Relaxed surfaces of TaPd12Al3 (P4/mmm)

Miller indices refer to the conventional cell with roughly a = 3.9 Å, c = 15.7 Å. A slab's termination, or an adsorbate's site, needn't be the most stable one. Unless it was free, the lattice is the bulk crystal's, which may come from another functional.

A (114) slab (15 Al, 60 Pd and 5 Ta atoms), relaxed in r2SCAN with the first 16 atoms held:
80
Lattice="5.5089 0 0 0 19.0179 0 0 0 24.0268" pbc="T T F"
Al 0 6.182 11.94
Pd 0 1.53 12.013
Al 2.754 1.53 12.013
Pd 1.377 3.9 12.008
Pd 4.132 3.9 12.008
Pd 2.754 6.286 12.014
Pd 1.377 8.667 12.017
Pd 4.132 8.667 12.017
Pd 0 11.039 12.013
Ta 2.754 11.039 12.013
Pd 1.377 13.412 12.01
Pd 4.132 13.412 12.01
Pd 2.754 15.793 12.013
Pd 1.377 18.179 12.019
Pd 4.132 18.179 12.019
Al 0 15.897 12.087
Pd 0 14.207 7.442
Pd 1.389 7.079 7.546
Pd 4.12 7.079 7.546
Pd 1.363 11.87 7.47
Pd 4.146 11.87 7.47
Pd 1.365 2.333 7.566
Pd 4.144 2.333 7.566
Pd 0 4.683 7.56
Pd 2.754 9.442 7.588
Pd 1.399 16.577 7.554
Pd 4.11 16.577 7.554
Pd 2.754 18.943 7.559
Al 2.754 4.678 7.73
Al 0 9.351 7.693
Ta 2.754 14.242 7.693
Al 0 0.026 7.753
Ta 0 12.637 9.627
Al 0 3.112 9.739
Al 2.754 7.751 9.708
Pd 1.381 0.742 9.801
Pd 4.128 0.742 9.801
Pd 2.754 3.109 9.793
Pd 1.372 5.491 9.781
Pd 4.137 5.491 9.781
Pd 0 7.876 9.79
Pd 1.38 10.277 9.78
Pd 4.129 10.277 9.78
Pd 2.754 12.626 9.757
Pd 1.37 14.985 9.77
Pd 4.139 14.985 9.77
Pd 0 17.36 9.788
Al 2.754 17.481 9.762
Pd 1.381 2.318 14.226
Pd 4.128 2.318 14.226
Pd 0 4.718 14.239
Pd 1.38 11.801 14.246
Pd 4.129 11.801 14.246
Pd 0 14.203 14.237
Pd 1.372 16.587 14.246
Pd 4.137 16.587 14.246
Pd 2.754 18.969 14.234
Al 2.754 4.598 14.265
Pd 1.37 7.093 14.257
Pd 4.139 7.093 14.257
Pd 2.754 9.452 14.27
Al 2.754 14.328 14.318
Al 0 18.967 14.287
Ta 0 9.442 14.399
Al 0 3.034 16.274
Ta 2.754 7.836 16.334
Al 0 12.728 16.334
Al 2.754 17.401 16.297
Pd 2.754 12.636 16.439
Pd 1.365 0.728 16.46
Pd 4.144 0.728 16.46
Pd 2.754 3.136 16.468
Pd 1.399 5.501 16.473
Pd 4.11 5.501 16.473
Pd 1.389 14.999 16.481
Pd 4.12 14.999 16.481
Pd 0 17.396 16.467
Pd 0 7.872 16.585
Pd 1.363 10.208 16.557
Pd 4.146 10.208 16.557

A (001) slab (3 Al, 12 Pd and 1 Ta atoms), relaxed in r2SCAN with the first 8 atoms held:
16
Lattice="3.8954 0 0 0 3.8954 0 0 0 28.4588" pbc="T T F"
Al 0 0 11.326
Pd 1.948 1.948 11.326
Pd 1.948 0 13.254
Pd 0 1.948 13.254
Al 0 0 15.075
Pd 1.948 1.948 15.203
Pd 1.948 0 17.145
Pd 0 1.948 17.145
Pd 1.948 1.948 7.39
Al 0 0 7.709
Pd 1.948 0 9.384
Pd 0 1.948 9.384
Ta 0 0 19.082
Pd 1.948 1.948 19.086
Pd 1.948 0 20.955
Pd 0 1.948 20.955

A (113) slab (15 Al, 60 Pd and 5 Ta atoms), relaxed in r2SCAN with the first 30 atoms held:
80
Lattice="5.5089 0 0 2.7544 17.5662 0 0 0 26.8116" pbc="T T F"
Pd 2.754 17.098 11.155
Al 5.509 17.21 11.215
Pd 4.132 14.736 11.456
Pd 6.886 14.736 11.456
Ta 2.754 12.383 11.763
Pd 5.509 12.383 11.763
Pd 4.132 10.031 12.07
Pd 6.886 10.031 12.07
Al 5.509 7.556 12.311
Pd 2.754 7.669 12.371
Pd 1.377 5.302 12.67
Pd 4.132 5.302 12.67
Al 2.754 2.952 12.978
Pd 5.509 2.952 12.978
Pd 1.377 0.603 13.287
Pd 4.132 0.603 13.287
Pd 5.509 15.802 13.586
Al 2.754 15.915 13.645
Pd 4.132 13.44 13.887
Pd 6.886 13.44 13.887
Pd 2.754 11.088 14.194
Ta 5.509 11.088 14.194
Pd 1.377 8.735 14.5
Pd 4.132 8.735 14.5
Al 2.754 6.261 14.742
Pd 5.509 6.373 14.802
Pd 1.377 4.006 15.101
Pd 4.132 4.006 15.101
Pd 2.754 1.657 15.409
Al 5.509 1.657 15.409
Pd 2.754 10.149 7.678
Pd 1.381 7.804 7.835
Pd 4.128 7.804 7.835
Al 5.509 9.995 7.794
Pd 5.509 5.461 8.182
Al 2.754 5.49 8.336
Pd 1.368 3.15 8.454
Pd 4.141 3.15 8.454
Pd 2.754 0.783 8.78
Al 5.509 0.911 8.937
Pd 4.156 16.022 9.06
Pd 6.862 16.022 9.06
Pd 2.754 13.681 9.296
Ta 5.509 13.727 9.488
Pd 4.154 11.409 9.564
Pd 6.863 11.409 9.564
Al 2.754 8.804 9.877
Pd 5.509 8.95 9.999
Pd 1.373 6.584 10.267
Pd 4.136 6.584 10.267
Al 5.509 4.211 10.53
Pd 2.754 4.229 10.568
Pd 1.381 1.895 10.885
Pd 4.128 1.895 10.885
Pd 4.126 16.864 15.701
Pd 6.892 16.864 15.701
Pd 2.754 14.504 16.001
Al 5.509 14.645 16.09
Pd 4.134 12.127 16.319
Pd 6.883 12.127 16.319
Pd 5.509 9.801 16.629
Ta 2.754 9.799 16.761
Pd 1.393 7.456 16.901
Pd 4.116 7.456 16.901
Al 5.509 4.961 17.187
Pd 2.754 5.088 17.183
Pd 1.368 2.701 17.521
Pd 4.141 2.701 17.521
Al 2.754 0.353 17.644
Pd 5.509 0.383 17.797
Pd 4.143 15.579 18.131
Pd 6.875 15.579 18.131
Al 2.754 13.311 18.269
Pd 5.509 13.229 18.392
Pd 4.118 10.832 18.807
Pd 6.9 10.832 18.807
Ta 5.509 8.442 18.864
Pd 2.754 8.524 19.136
Pd 1.33 6.186 19.255
Pd 4.178 6.186 19.255

A (112) slab (12 Al, 48 Pd and 4 Ta atoms), relaxed in r2SCAN with the first 28 atoms held:
64
Lattice="5.5089 0 0 0 16.4511 0 0 0 25.3662" pbc="T T F"
Pd 1.377 7.736 10.733
Pd 4.132 7.736 10.733
Pd 1.377 15.965 10.735
Pd 4.132 15.965 10.735
Al 0 5.458 11.385
Pd 2.754 5.458 11.385
Pd 0 13.684 11.385
Ta 2.754 13.684 11.385
Pd 1.377 3.181 12.038
Pd 4.132 3.181 12.038
Pd 1.377 11.403 12.036
Pd 4.132 11.403 12.036
Al 0 8.991 12.641
Pd 0 0.884 12.683
Al 2.754 1.004 12.725
Pd 2.754 9.111 12.683
Pd 1.377 6.814 13.329
Pd 4.132 6.814 13.329
Pd 1.377 15.043 13.33
Pd 4.132 15.043 13.33
Pd 0 4.536 13.981
Al 2.754 4.536 13.981
Ta 0 12.762 13.981
Pd 2.754 12.762 13.981
Pd 1.377 2.258 14.633
Pd 4.132 2.258 14.633
Pd 1.377 10.48 14.632
Pd 4.132 10.48 14.632
Pd 2.754 10.896 7.671
Al 0 10.749 7.808
Pd 1.329 0.443 8.234
Pd 4.179 0.443 8.234
Pd 1.379 8.593 8.156
Pd 4.13 8.593 8.156
Pd 2.754 14.611 8.733
Pd 0 6.323 8.841
Ta 0 14.701 8.941
Al 2.754 6.374 8.983
Pd 1.354 12.413 9.356
Pd 4.155 12.413 9.356
Pd 1.371 4.089 9.454
Pd 4.138 4.089 9.454
Al 2.754 9.872 10.028
Pd 2.754 1.801 10.149
Al 0 1.918 10.104
Pd 0 10.038 10.144
Pd 0 8.193 15.217
Pd 2.754 16.408 15.222
Al 0 0.123 15.338
Al 2.754 8.076 15.263
Pd 1.384 5.905 15.912
Pd 4.125 5.905 15.912
Pd 1.4 14.032 16.01
Pd 4.109 14.032 16.01
Al 0 3.621 16.383
Ta 2.754 11.745 16.425
Pd 2.754 3.672 16.525
Pd 0 11.835 16.633
Pd 1.425 9.551 17.132
Pd 4.084 9.551 17.132
Pd 1.376 1.402 17.211
Pd 4.133 1.402 17.211
Al 2.754 15.696 17.558
Pd 0 15.55 17.695
